Relaxed structures from a DFT study of SiH3N(CH3)2 adsorbed on Si-terminated CoSi2(111) precovered with 16.1 Si per nm²

They can include metastable forms and reference structures, such as a clean host or a free molecule. Learned potentials proposed many of the starting structures, and made any amorphous part.

A slab (Co36Si90), relaxed in rev-vdW-DF2 with the first 54 atoms held:
126
Lattice="11.3475 0 0 -5.6737 9.8272 0 0 0 27.5" pbc="T T F"
Si 0 2.184 6
Si 3.783 2.184 6
Si 7.565 2.184 6
Si -1.891 5.46 6
Si 1.891 5.46 6
Si 5.674 5.46 6
Si -3.782 8.735 6
Si 0 8.735 6
Si 3.783 8.735 6
Co 1.891 1.092 6.772
Co 5.674 1.092 6.772
Co 9.456 1.092 6.772
Co 0 4.368 6.772
Co 3.783 4.368 6.772
Co 7.565 4.368 6.772
Co -1.891 7.643 6.772
Co 1.891 7.643 6.772
Co 5.674 7.643 6.772
Si 0 0 7.544
Si 3.783 0 7.544
Si 7.565 0 7.544
Si -1.891 3.276 7.544
Si 1.891 3.276 7.544
Si 5.674 3.276 7.544
Si -3.783 6.552 7.544
Si 0 6.552 7.544
Si 3.783 6.552 7.544
Si 1.891 1.092 9.088
Si 5.674 1.092 9.088
Si 9.456 1.092 9.088
Si 0 4.368 9.088
Si 3.783 4.368 9.088
Si 7.565 4.368 9.088
Si -1.891 7.643 9.088
Si 1.891 7.643 9.088
Si 5.674 7.643 9.088
Co 0 0 9.861
Co 3.783 0 9.861
Co 7.565 0 9.861
Co -1.891 3.276 9.861
Co 1.891 3.276 9.861
Co 5.674 3.276 9.861
Co -3.783 6.552 9.861
Co 0 6.552 9.861
Co 3.783 6.552 9.861
Si 0 2.184 10.633
Si 3.783 2.184 10.633
Si 7.565 2.184 10.633
Si -1.891 5.46 10.633
Si 1.891 5.46 10.633
Si 5.674 5.46 10.633
Si -3.782 8.735 10.633
Si 0 8.735 10.633
Si 3.783 8.735 10.633
Si -1.858 3.256 12.183
Si 1.925 3.256 12.183
Si 5.707 3.256 12.183
Si -3.749 6.532 12.183
Si 0.033 6.532 12.183
Si 3.816 6.532 12.183
Si -5.64 9.807 12.183
Si -1.858 9.808 12.183
Si 1.925 9.808 12.183
Co 0.027 2.168 12.948
Co 3.809 2.168 12.948
Co 7.592 2.168 12.948
Co -1.864 5.444 12.948
Co 1.918 5.443 12.948
Co 5.701 5.443 12.948
Co -3.755 8.719 12.948
Co 0.027 8.719 12.948
Co 3.809 8.719 12.948
Si 1.911 1.08 13.71
Si 5.694 1.08 13.71
Si 9.477 1.08 13.71
Si 0.02 4.355 13.71
Si 3.803 4.355 13.711
Si 7.585 4.355 13.71
Si -1.871 7.631 13.71
Si 1.912 7.631 13.71
Si 5.694 7.631 13.71
Si 0.027 2.168 15.25
Si 3.809 2.168 15.251
Si 7.591 2.167 15.251
Si -1.865 5.444 15.251
Si 1.918 5.444 15.251
Si 5.701 5.444 15.251
Si -3.756 8.719 15.251
Si 0.026 8.719 15.251
Si 3.809 8.719 15.251
Co 1.916 1.077 16.052
Co 5.698 1.077 16.052
Co 9.481 1.077 16.052
Co 0.024 4.353 16.052
Co 3.807 4.353 16.052
Co 7.59 4.352 16.052
Co -1.866 7.629 16.051
Co 1.916 7.628 16.052
Co 5.697 7.629 16.052
Si -1.87 3.263 16.779
Si 1.912 3.263 16.778
Si 5.695 3.263 16.779
Si -3.761 6.538 16.776
Si 0.021 6.539 16.778
Si 3.804 6.539 16.779
Si -5.653 9.814 16.779
Si -1.87 9.814 16.778
Si 1.912 9.814 16.777
Si 1.918 1.075 18.376
Si 5.7 1.077 18.377
Si 9.484 1.076 18.376
Si 7.592 4.35 18.376
Si 0.026 4.352 18.376
Si 3.81 4.351 18.377
Si -1.863 7.627 18.375
Si 1.919 7.626 18.376
Si 5.699 7.628 18.376
Si -1.865 3.259 19.413
Si 1.917 3.259 19.41
Si 5.7 3.26 19.415
Si -3.756 6.535 19.405
Si 0.027 6.536 19.412
Si 3.809 6.535 19.414
Si -5.648 9.811 19.413
Si -1.865 9.811 19.412
Si 1.917 9.811 19.407

A slab (Co36Si90), relaxed in rev-vdW-DF2 with the first 54 atoms held:
126
Lattice="11.3475 0 0 -5.6737 9.8272 0 0 0 27.5" pbc="T T F"
Si 0 2.184 6
Si 3.783 2.184 6
Si 7.565 2.184 6
Si -1.891 5.46 6
Si 1.891 5.46 6
Si 5.674 5.46 6
Si -3.782 8.735 6
Si 0 8.735 6
Si 3.783 8.735 6
Co 1.891 1.092 6.772
Co 5.674 1.092 6.772
Co 9.456 1.092 6.772
Co 0 4.368 6.772
Co 3.783 4.368 6.772
Co 7.565 4.368 6.772
Co -1.891 7.643 6.772
Co 1.891 7.643 6.772
Co 5.674 7.643 6.772
Si 0 0 7.544
Si 3.783 0 7.544
Si 7.565 0 7.544
Si -1.891 3.276 7.544
Si 1.891 3.276 7.544
Si 5.674 3.276 7.544
Si -3.783 6.552 7.544
Si 0 6.552 7.544
Si 3.783 6.552 7.544
Si 1.891 1.092 9.088
Si 5.674 1.092 9.088
Si 9.456 1.092 9.088
Si 0 4.368 9.088
Si 3.783 4.368 9.088
Si 7.565 4.368 9.088
Si -1.891 7.643 9.088
Si 1.891 7.643 9.088
Si 5.674 7.643 9.088
Co 0 0 9.861
Co 3.783 0 9.861
Co 7.565 0 9.861
Co -1.891 3.276 9.861
Co 1.891 3.276 9.861
Co 5.674 3.276 9.861
Co -3.783 6.552 9.861
Co 0 6.552 9.861
Co 3.783 6.552 9.861
Si 0 2.184 10.633
Si 3.783 2.184 10.633
Si 7.565 2.184 10.633
Si -1.891 5.46 10.633
Si 1.891 5.46 10.633
Si 5.674 5.46 10.633
Si -3.782 8.735 10.633
Si 0 8.735 10.633
Si 3.783 8.735 10.633
Si 3.817 0 12.186
Si -1.875 3.261 12.183
Si 1.913 3.255 12.177
Si 5.695 3.261 12.181
Si -3.766 6.523 12.182
Si 0.013 6.544 12.176
Si 3.81 6.542 12.173
Si -5.668 9.824 12.184
Si 1.911 9.817 12.188
Co 1.909 5.451 12.891
Co -3.763 8.726 12.901
Co 0.016 2.188 12.97
Co 3.803 2.187 12.968
Co 7.581 2.178 12.954
Co -1.862 5.442 12.963
Co 5.678 5.441 12.96
Co 0.022 8.715 12.977
Co 3.795 8.711 12.976
Si 1.907 1.071 13.694
Si 5.693 1.084 13.722
Si 9.464 1.082 13.717
Si 0.004 4.36 13.747
Si 3.806 4.359 13.743
Si 7.578 4.361 13.719
Si -1.891 7.636 13.703
Si 1.905 7.646 13.744
Si 5.705 7.633 13.699
Si 1.902 5.457 15.057
Si -3.773 8.732 15.177
Si 0.009 2.191 15.264
Si 3.795 2.189 15.262
Si 7.577 2.176 15.258
Si -1.875 5.441 15.258
Si 5.674 5.44 15.256
Si 0.007 8.72 15.273
Si 3.795 8.718 15.271
Co 1.901 1.026 16.023
Co -1.972 7.639 16.035
Co 5.772 7.638 16.026
Co 5.684 1.086 16.072
Co 9.467 1.084 16.062
Co 7.572 4.371 16.061
Co 0.1 4.414 16.183
Co 3.701 4.406 16.177
Co 1.898 7.556 16.174
Si 1.901 3.071 16.804
Si -1.874 3.269 16.808
Si 5.668 3.272 16.809
Si -0.161 6.664 16.813
Si 3.962 6.66 16.803
Si -1.877 9.814 16.773
Si 1.901 9.807 16.805
Si 5.676 9.809 16.767
Si 7.57 6.527 17.05
Si 1.904 5.463 17.462
Si 7.569 4.344 18.342
Si 1.891 1.023 18.364
Si 5.679 1.084 18.383
Si 9.47 1.074 18.376
Si -1.978 7.676 18.366
Si 5.775 7.684 18.359
Si -0.052 4.318 18.579
Si 3.828 4.315 18.579
Si 1.885 7.67 18.609
Si 0.026 -0.001 19.447
Si 3.774 0.005 19.449
Si -0.15 6.57 19.448
Si 3.939 6.577 19.422
Si 7.58 0.078 19.486
Si 1.888 3.154 19.471
Si 5.763 3.246 19.5
Si 9.371 3.225 19.489

A slab (C2Co36H9NSi91), relaxed in rev-vdW-DF2 with the first 54 atoms held:
139
Lattice="11.3475 0 0 -5.6737 9.8272 0 0 0 32.5" pbc="T T F"
Si 0 2.184 6
Si 3.783 2.184 6
Si 7.565 2.184 6
Si -1.891 5.46 6
Si 1.891 5.46 6
Si 5.674 5.46 6
Si -3.782 8.735 6
Si 0 8.735 6
Si 3.783 8.735 6
Co 1.891 1.092 6.772
Co 5.674 1.092 6.772
Co 9.456 1.092 6.772
Co 0 4.368 6.772
Co 3.783 4.368 6.772
Co 7.565 4.368 6.772
Co -1.891 7.643 6.772
Co 1.891 7.643 6.772
Co 5.674 7.643 6.772
Si 0 0 7.544
Si 3.783 0 7.544
Si 7.565 0 7.544
Si -1.891 3.276 7.544
Si 1.891 3.276 7.544
Si 5.674 3.276 7.544
Si -3.783 6.552 7.544
Si 0 6.552 7.544
Si 3.783 6.552 7.544
Si 1.891 1.092 9.088
Si 5.674 1.092 9.088
Si 9.456 1.092 9.088
Si 0 4.368 9.088
Si 3.783 4.368 9.088
Si 7.565 4.368 9.088
Si -1.891 7.643 9.088
Si 1.891 7.643 9.088
Si 5.674 7.643 9.088
Co 0 0 9.861
Co 3.783 0 9.861
Co 7.565 0 9.861
Co -1.891 3.276 9.861
Co 1.891 3.276 9.861
Co 5.674 3.276 9.861
Co -3.783 6.552 9.861
Co 0 6.552 9.861
Co 3.783 6.552 9.861
Si 0 2.184 10.633
Si 3.783 2.184 10.633
Si 7.565 2.184 10.633
Si -1.891 5.46 10.633
Si 1.891 5.46 10.633
Si 5.674 5.46 10.633
Si -3.782 8.735 10.633
Si 0 8.735 10.633
Si 3.783 8.735 10.633
Si -1.862 3.264 12.184
Si 1.92 3.264 12.183
Si 5.701 3.261 12.179
Si -3.751 6.534 12.181
Si 0.027 6.536 12.178
Si 3.808 6.535 12.184
Si -5.647 9.811 12.187
Si -1.863 9.809 12.183
Si 1.915 9.809 12.183
Co 0.027 2.175 12.949
Co 3.808 2.171 12.941
Co 7.59 2.169 12.94
Co 5.7 5.445 12.943
Co 3.801 8.72 12.95
Co -1.863 5.447 12.955
Co 1.914 5.448 12.955
Co -3.756 8.717 12.95
Co 0.023 8.718 12.955
Si 1.914 1.08 13.703
Si 5.694 1.085 13.703
Si 9.476 1.083 13.704
Si 0.02 4.355 13.723
Si 3.807 4.354 13.704
Si 7.582 4.353 13.704
Si -1.875 7.634 13.721
Si 1.911 7.634 13.723
Si 5.691 7.63 13.704
Si 0.025 2.179 15.245
Si 3.8 2.176 15.236
Si 7.583 2.173 15.236
Si -1.893 5.436 15.242
Si 1.929 5.44 15.242
Si 5.694 5.449 15.238
Si -3.766 8.716 15.246
Si 3.791 8.729 15.245
Si 0.018 8.75 15.241
Co 1.912 1.073 16.043
Co 9.479 1.091 16.043
Co 5.676 7.635 16.046
Co 5.688 1.09 16.053
Co 0.02 4.36 16.1
Co 3.806 4.36 16.054
Co 7.58 4.35 16.056
Co -1.875 7.634 16.097
Co 1.904 7.637 16.102
Si 0.013 6.543 16.563
Si 3.802 0.001 16.769
Si 7.583 0.012 16.766
Si -1.882 3.266 16.773
Si 1.921 3.256 16.766
Si 5.689 3.268 16.77
Si 3.798 6.536 16.773
Si 7.563 6.536 16.762
Si -5.659 9.819 16.75
Si 1.9 1.05 18.356
Si 5.683 1.099 18.369
Si 9.505 1.091 18.356
Si 0.021 4.323 18.428
Si 7.575 4.336 18.372
Si 3.817 4.359 18.371
Si -1.907 7.653 18.425
Si 1.933 7.658 18.429
Si 5.657 7.659 18.36
Si 0.007 6.541 19.313
Si 3.792 0.026 19.43
Si 7.609 0.054 19.374
Si 1.948 3.211 19.375
Si 9.457 3.24 19.43
Si 5.69 3.265 19.442
Si 3.826 6.533 19.438
Si 7.515 6.534 19.354
Si -5.657 9.819 19.439
N 0.027 6.545 21.333
H 1.809 5.38 21.43
H 0.291 4.431 21.512
H 1.741 7.807 21.468
H 0.173 8.675 21.459
H -2.28 5.228 21.656
H -2.324 7.763 21.713
C 0.788 5.356 21.836
C 0.704 7.788 21.83
Si -1.652 6.498 22.091
H 0.834 5.389 22.937
H 0.705 7.789 22.933
H -1.351 6.473 23.555

A slab (C2Co36H9NSi91), relaxed in rev-vdW-DF2 with the first 54 atoms held:
139
Lattice="11.3475 0 0 -5.6737 9.8272 0 0 0 32.5" pbc="T T F"
Si 0 2.184 6
Si 3.783 2.184 6
Si 7.565 2.184 6
Si -1.891 5.46 6
Si 1.891 5.46 6
Si 5.674 5.46 6
Si -3.782 8.735 6
Si 0 8.735 6
Si 3.783 8.735 6
Co 1.891 1.092 6.772
Co 5.674 1.092 6.772
Co 9.456 1.092 6.772
Co 0 4.368 6.772
Co 3.783 4.368 6.772
Co 7.565 4.368 6.772
Co -1.891 7.643 6.772
Co 1.891 7.643 6.772
Co 5.674 7.643 6.772
Si 0 0 7.544
Si 3.783 0 7.544
Si 7.565 0 7.544
Si -1.891 3.276 7.544
Si 1.891 3.276 7.544
Si 5.674 3.276 7.544
Si -3.783 6.552 7.544
Si 0 6.552 7.544
Si 3.783 6.552 7.544
Si 1.891 1.092 9.088
Si 5.674 1.092 9.088
Si 9.456 1.092 9.088
Si 0 4.368 9.088
Si 3.783 4.368 9.088
Si 7.565 4.368 9.088
Si -1.891 7.643 9.088
Si 1.891 7.643 9.088
Si 5.674 7.643 9.088
Co 0 0 9.861
Co 3.783 0 9.861
Co 7.565 0 9.861
Co -1.891 3.276 9.861
Co 1.891 3.276 9.861
Co 5.674 3.276 9.861
Co -3.783 6.552 9.861
Co 0 6.552 9.861
Co 3.783 6.552 9.861
Si 0 2.184 10.633
Si 3.783 2.184 10.633
Si 7.565 2.184 10.633
Si -1.891 5.46 10.633
Si 1.891 5.46 10.633
Si 5.674 5.46 10.633
Si -3.782 8.735 10.633
Si 0 8.735 10.633
Si 3.783 8.735 10.633
Si -1.864 3.26 12.178
Si 1.917 3.259 12.184
Si 5.705 3.258 12.181
Si -3.754 6.533 12.183
Si 0.023 6.533 12.183
Si 3.81 6.535 12.187
Si -5.645 9.816 12.183
Si -1.864 9.812 12.179
Si 1.921 9.815 12.184
Co 3.809 2.169 12.943
Co 1.909 5.444 12.95
Co -3.758 8.722 12.941
Co 0.025 8.72 12.94
Co 3.809 8.727 12.949
Co 0.022 2.172 12.955
Co 7.592 2.171 12.955
Co -1.869 5.442 12.955
Co 5.7 5.441 12.95
Si 1.916 1.079 13.703
Si 5.691 1.077 13.704
Si 9.476 1.079 13.723
Si 0.02 4.358 13.723
Si 3.799 4.355 13.704
Si 7.58 4.358 13.721
Si -1.872 7.637 13.703
Si 1.911 7.635 13.703
Si 5.696 7.631 13.703
Si 0.037 2.164 15.242
Si 3.802 2.173 15.238
Si 7.563 2.16 15.242
Si 5.69 5.44 15.246
Si -1.874 5.474 15.241
Si 1.899 5.454 15.245
Si -3.765 8.727 15.236
Si 0.017 8.724 15.236
Si 3.807 8.73 15.244
Co 3.784 4.359 16.046
Co 1.914 7.643 16.042
Co 5.694 7.625 16.043
Co 1.915 1.084 16.054
Co 5.688 1.074 16.056
Co 9.476 1.084 16.1
Co 0.012 4.361 16.102
Co 7.581 4.358 16.097
Co -1.877 7.642 16.053
Si -1.878 3.268 16.564
Si 3.797 6.544 16.75
Si 1.906 3.26 16.773
Si 5.671 3.26 16.761
Si -3.763 6.553 16.768
Si 0.017 6.563 16.766
Si -5.644 9.807 16.766
Si -1.877 9.82 16.77
Si 1.9 9.817 16.772
Si 9.475 1.045 18.427
Si 1.924 1.082 18.371
Si 5.682 1.059 18.371
Si 0.04 4.381 18.428
Si 3.764 4.383 18.36
Si 7.547 4.377 18.425
Si 1.938 7.641 18.356
Si 5.68 7.601 18.356
Si -1.883 7.65 18.369
Si 9.461 3.264 19.312
Si 1.933 3.256 19.438
Si 5.621 3.256 19.353
Si 3.797 6.542 19.439
Si -3.775 6.578 19.428
Si 0.042 6.604 19.375
Si -5.618 9.762 19.375
Si -1.877 9.815 19.442
Si 1.889 9.789 19.429
N -1.871 3.267 21.332
H -0.091 2.096 21.43
H 9.735 1.152 21.511
H -0.155 4.525 21.466
H -1.722 5.396 21.465
H 7.167 1.952 21.654
H 7.127 4.487 21.71
C -1.113 2.075 21.835
C -1.191 4.507 21.831
Si 7.797 3.221 22.089
H -1.068 2.109 22.936
H -1.186 4.503 22.934
H 8.099 3.196 23.554

A slab (C2Co36H9NSi91), relaxed in rev-vdW-DF2 with the first 54 atoms held:
139
Lattice="11.3475 0 0 -5.6737 9.8272 0 0 0 32.5" pbc="T T F"
Si 0 2.184 6
Si 3.783 2.184 6
Si 7.565 2.184 6
Si -1.891 5.46 6
Si 1.891 5.46 6
Si 5.674 5.46 6
Si -3.782 8.735 6
Si 0 8.735 6
Si 3.783 8.735 6
Co 1.891 1.092 6.772
Co 5.674 1.092 6.772
Co 9.456 1.092 6.772
Co 0 4.368 6.772
Co 3.783 4.368 6.772
Co 7.565 4.368 6.772
Co -1.891 7.643 6.772
Co 1.891 7.643 6.772
Co 5.674 7.643 6.772
Si 0 0 7.544
Si 3.783 0 7.544
Si 7.565 0 7.544
Si -1.891 3.276 7.544
Si 1.891 3.276 7.544
Si 5.674 3.276 7.544
Si -3.783 6.552 7.544
Si 0 6.552 7.544
Si 3.783 6.552 7.544
Si 1.891 1.092 9.088
Si 5.674 1.092 9.088
Si 9.456 1.092 9.088
Si 0 4.368 9.088
Si 3.783 4.368 9.088
Si 7.565 4.368 9.088
Si -1.891 7.643 9.088
Si 1.891 7.643 9.088
Si 5.674 7.643 9.088
Co 0 0 9.861
Co 3.783 0 9.861
Co 7.565 0 9.861
Co -1.891 3.276 9.861
Co 1.891 3.276 9.861
Co 5.674 3.276 9.861
Co -3.783 6.552 9.861
Co 0 6.552 9.861
Co 3.783 6.552 9.861
Si 0 2.184 10.633
Si 3.783 2.184 10.633
Si 7.565 2.184 10.633
Si -1.891 5.46 10.633
Si 1.891 5.46 10.633
Si 5.674 5.46 10.633
Si -3.782 8.735 10.633
Si 0 8.735 10.633
Si 3.783 8.735 10.633
Si -1.865 3.259 12.179
Si 1.919 3.264 12.183
Si 5.701 3.262 12.184
Si -3.759 6.532 12.183
Si 0.03 6.536 12.183
Si 3.81 6.536 12.178
Si -5.649 9.807 12.184
Si -1.864 9.811 12.187
Si 1.922 9.809 12.181
Co 0.025 2.169 12.94
Co 3.805 2.175 12.949
Co 7.591 2.168 12.943
Co -1.867 5.444 12.941
Co -3.762 8.716 12.949
Co 1.918 5.448 12.955
Co 5.695 5.446 12.955
Co 0.029 8.721 12.95
Co 3.807 8.717 12.955
Si 1.909 1.079 13.703
Si 5.693 1.083 13.704
Si 9.477 1.084 13.704
Si 0.015 4.354 13.703
Si 3.8 4.355 13.723
Si 7.589 4.353 13.703
Si -1.87 7.63 13.703
Si 1.907 7.634 13.721
Si 5.695 7.632 13.722
Si 0.018 2.174 15.236
Si 3.792 2.179 15.245
Si 7.584 2.171 15.238
Si -1.876 5.448 15.236
Si 1.887 5.437 15.241
Si 5.709 5.437 15.242
Si -3.766 8.716 15.244
Si 0.025 8.73 15.246
Si 3.802 8.748 15.242
Co 1.903 1.072 16.042
Co 5.682 1.094 16.046
Co -1.865 7.634 16.043
Co 9.479 1.087 16.056
Co 0.008 4.356 16.053
Co 3.794 4.359 16.101
Co 7.584 4.351 16.054
Co 1.908 7.634 16.097
Co 5.691 7.63 16.1
Si 3.796 6.544 16.564
Si -1.877 9.818 16.75
Si 7.577 0.009 16.761
Si -1.877 3.266 16.77
Si 1.89 3.254 16.766
Si 5.695 3.27 16.772
Si -3.751 6.535 16.766
Si 0.008 6.534 16.768
Si -5.66 9.824 16.772
Si 1.917 1.051 18.355
Si 5.652 1.099 18.359
Si 9.488 1.1 18.371
Si 3.791 4.324 18.428
Si 7.59 4.343 18.371
Si -0.002 4.356 18.369
Si 5.724 7.648 18.427
Si -1.851 7.657 18.356
Si 1.875 7.653 18.425
Si 3.796 6.55 19.311
Si 0.032 0.019 19.429
Si 7.555 0.054 19.354
Si 1.867 3.211 19.375
Si 5.712 3.247 19.437
Si -1.874 3.268 19.442
Si -3.697 6.535 19.375
Si -0.019 6.53 19.428
Si -1.876 9.818 19.439
N 3.804 6.53 21.331
H 5.709 5.577 21.431
H 3.574 4.414 21.467
H 2.036 5.334 21.464
H 5.764 7.366 21.513
H 3.781 9.188 21.65
H 1.568 7.947 21.706
C 3.071 5.321 21.83
C 5.215 6.472 21.836
Si 2.998 8.007 22.087
H 3.077 5.321 22.933
H 5.205 6.415 22.936
H 3.171 7.76 23.552

A slab (C2Co36H9NSi91), relaxed in rev-vdW-DF2 with the first 54 atoms held:
139
Lattice="11.3475 0 0 -5.6737 9.8272 0 0 0 32.5" pbc="T T F"
Si 0 2.184 6
Si 3.783 2.184 6
Si 7.565 2.184 6
Si -1.891 5.46 6
Si 1.891 5.46 6
Si 5.674 5.46 6
Si -3.782 8.735 6
Si 0 8.735 6
Si 3.783 8.735 6
Co 1.891 1.092 6.772
Co 5.674 1.092 6.772
Co 9.456 1.092 6.772
Co 0 4.368 6.772
Co 3.783 4.368 6.772
Co 7.565 4.368 6.772
Co -1.891 7.643 6.772
Co 1.891 7.643 6.772
Co 5.674 7.643 6.772
Si 0 0 7.544
Si 3.783 0 7.544
Si 7.565 0 7.544
Si -1.891 3.276 7.544
Si 1.891 3.276 7.544
Si 5.674 3.276 7.544
Si -3.783 6.552 7.544
Si 0 6.552 7.544
Si 3.783 6.552 7.544
Si 1.891 1.092 9.088
Si 5.674 1.092 9.088
Si 9.456 1.092 9.088
Si 0 4.368 9.088
Si 3.783 4.368 9.088
Si 7.565 4.368 9.088
Si -1.891 7.643 9.088
Si 1.891 7.643 9.088
Si 5.674 7.643 9.088
Co 0 0 9.861
Co 3.783 0 9.861
Co 7.565 0 9.861
Co -1.891 3.276 9.861
Co 1.891 3.276 9.861
Co 5.674 3.276 9.861
Co -3.783 6.552 9.861
Co 0 6.552 9.861
Co 3.783 6.552 9.861
Si 0 2.184 10.633
Si 3.783 2.184 10.633
Si 7.565 2.184 10.633
Si -1.891 5.46 10.633
Si 1.891 5.46 10.633
Si 5.674 5.46 10.633
Si -3.782 8.735 10.633
Si 0 8.735 10.633
Si 3.783 8.735 10.633
Si -1.864 3.26 12.179
Si 1.921 3.263 12.184
Si 5.702 3.264 12.183
Si -3.757 6.534 12.184
Si 0.031 6.534 12.181
Si 3.81 6.535 12.178
Si -5.65 9.808 12.183
Si -1.864 9.811 12.187
Si 1.92 9.809 12.183
Co 0.025 2.169 12.94
Co 3.809 2.175 12.949
Co 7.59 2.17 12.941
Co -1.865 5.445 12.943
Co -3.764 8.72 12.95
Co 1.919 5.447 12.955
Co 5.696 5.448 12.955
Co 0.027 8.717 12.95
Co 3.805 8.718 12.955
Si 1.911 1.083 13.704
Si 5.696 1.079 13.703
Si 9.476 1.085 13.703
Si 0.017 4.353 13.704
Si 3.803 4.355 13.723
Si 7.59 4.354 13.703
Si -1.874 7.63 13.704
Si 1.907 7.633 13.722
Si 5.694 7.634 13.723
Si 0.018 2.172 15.236
Si 3.807 2.179 15.245
Si 7.582 2.175 15.236
Si -1.871 5.448 15.238
Si 1.89 5.436 15.242
Si 5.711 5.439 15.242
Si -3.774 8.729 15.245
Si 0.017 8.716 15.246
Si 3.8 8.749 15.241
Co 1.914 1.091 16.043
Co 5.694 1.073 16.043
Co -1.889 7.634 16.046
Co 9.471 1.09 16.053
Co 0.015 4.35 16.056
Co 3.802 4.359 16.101
Co 7.589 4.359 16.054
Co 1.908 7.633 16.098
Co 5.686 7.636 16.102
Si 3.796 6.543 16.565
Si -1.877 9.819 16.749
Si 0.018 0.011 16.766
Si 7.585 0.001 16.768
Si -1.876 3.268 16.77
Si 1.9 3.265 16.772
Si 5.704 3.255 16.765
Si -3.767 6.535 16.772
Si -0.002 6.536 16.761
Si 5.682 1.048 18.356
Si 1.939 1.089 18.356
Si 9.466 1.098 18.369
Si 0.009 4.335 18.372
Si 3.803 4.32 18.428
Si 7.599 4.357 18.37
Si -1.908 7.658 18.359
Si 1.876 7.651 18.426
Si 5.715 7.656 18.429
Si 3.791 6.539 19.314
Si 7.575 0.026 19.429
Si 0.043 0.052 19.376
Si 1.89 3.237 19.43
Si 5.731 3.209 19.374
Si -1.876 3.263 19.442
Si -3.739 6.531 19.437
Si -0.051 6.532 19.354
Si -1.876 9.818 19.439
N 3.81 6.54 21.334
H 5.585 5.362 21.427
H 4.061 4.423 21.515
H 5.532 7.79 21.469
H 3.97 8.668 21.468
H 1.494 5.235 21.653
H 1.464 7.77 21.711
C 4.565 5.345 21.836
C 4.496 7.776 21.834
Si 2.13 6.5 22.089
H 4.613 5.38 22.936
H 4.501 7.772 22.936
H 2.43 6.473 23.553

A slab (Co36Si90), relaxed in rev-vdW-DF2 with the first 54 atoms held:
126
Lattice="11.3475 0 0 -5.6737 9.8272 0 0 0 32.5" pbc="T T F"
Si 0 2.184 6
Si 3.783 2.184 6
Si 7.565 2.184 6
Si -1.891 5.46 6
Si 1.891 5.46 6
Si 5.674 5.46 6
Si -3.782 8.735 6
Si 0 8.735 6
Si 3.783 8.735 6
Co 1.891 1.092 6.772
Co 5.674 1.092 6.772
Co 9.456 1.092 6.772
Co 0 4.368 6.772
Co 3.783 4.368 6.772
Co 7.565 4.368 6.772
Co -1.891 7.643 6.772
Co 1.891 7.643 6.772
Co 5.674 7.643 6.772
Si 0 0 7.544
Si 3.783 0 7.544
Si 7.565 0 7.544
Si -1.891 3.276 7.544
Si 1.891 3.276 7.544
Si 5.674 3.276 7.544
Si -3.783 6.552 7.544
Si 0 6.552 7.544
Si 3.783 6.552 7.544
Si 1.891 1.092 9.088
Si 5.674 1.092 9.088
Si 9.456 1.092 9.088
Si 0 4.368 9.088
Si 3.783 4.368 9.088
Si 7.565 4.368 9.088
Si -1.891 7.643 9.088
Si 1.891 7.643 9.088
Si 5.674 7.643 9.088
Co 0 0 9.861
Co 3.783 0 9.861
Co 7.565 0 9.861
Co -1.891 3.276 9.861
Co 1.891 3.276 9.861
Co 5.674 3.276 9.861
Co -3.783 6.552 9.861
Co 0 6.552 9.861
Co 3.783 6.552 9.861
Si 0 2.184 10.633
Si 3.783 2.184 10.633
Si 7.565 2.184 10.633
Si -1.891 5.46 10.633
Si 1.891 5.46 10.633
Si 5.674 5.46 10.633
Si -3.782 8.735 10.633
Si 0 8.735 10.633
Si 3.783 8.735 10.633
Si -1.855 3.255 12.184
Si 1.928 3.255 12.184
Si 5.71 3.255 12.184
Si -3.746 6.531 12.184
Si 0.036 6.531 12.184
Si 3.819 6.531 12.185
Si -5.637 9.806 12.184
Si -1.855 9.806 12.184
Si 1.928 9.806 12.184
Co 0.031 2.166 12.947
Co 3.813 2.166 12.948
Co 7.596 2.166 12.947
Co -1.861 5.442 12.947
Co 1.922 5.442 12.948
Co 5.705 5.442 12.948
Co -3.752 8.718 12.948
Co 0.03 8.718 12.948
Co 3.813 8.718 12.948
Si 1.915 1.078 13.71
Si 5.698 1.078 13.71
Si 9.48 1.078 13.711
Si 0.024 4.354 13.711
Si 3.807 4.354 13.71
Si 7.589 4.354 13.711
Si -1.867 7.629 13.71
Si 1.915 7.63 13.71
Si 5.698 7.63 13.71
Si 0.032 2.166 15.251
Si 3.814 2.166 15.251
Si 7.597 2.166 15.251
Si -1.86 5.441 15.251
Si 1.922 5.441 15.251
Si 5.706 5.441 15.251
Si -3.751 8.717 15.251
Si 0.032 8.717 15.251
Si 3.814 8.718 15.251
Co 1.921 1.075 16.051
Co 5.704 1.075 16.051
Co 9.486 1.076 16.052
Co 0.029 4.35 16.052
Co 3.812 4.351 16.051
Co 7.596 4.35 16.052
Co -1.861 7.626 16.051
Co 1.922 7.626 16.051
Co 5.704 7.626 16.051
Si -1.865 3.261 16.781
Si 1.918 3.261 16.779
Si 5.7 3.261 16.779
Si -3.756 6.536 16.779
Si 0.027 6.536 16.779
Si 3.809 6.536 16.779
Si -5.647 9.812 16.779
Si -1.865 9.812 16.778
Si 1.918 9.812 16.779
Si 1.924 1.073 18.375
Si 5.706 1.073 18.375
Si 9.489 1.074 18.377
Si 0.032 4.349 18.377
Si 3.815 4.349 18.375
Si 7.598 4.349 18.377
Si -1.859 7.625 18.375
Si 1.923 7.625 18.375
Si 5.706 7.625 18.375
Si -1.86 3.258 19.414
Si 1.923 3.257 19.411
Si 5.705 3.257 19.411
Si -3.751 6.533 19.411
Si 0.031 6.533 19.411
Si 3.814 6.533 19.411
Si -5.642 9.809 19.411
Si -1.86 9.809 19.411
Si 1.923 9.809 19.411
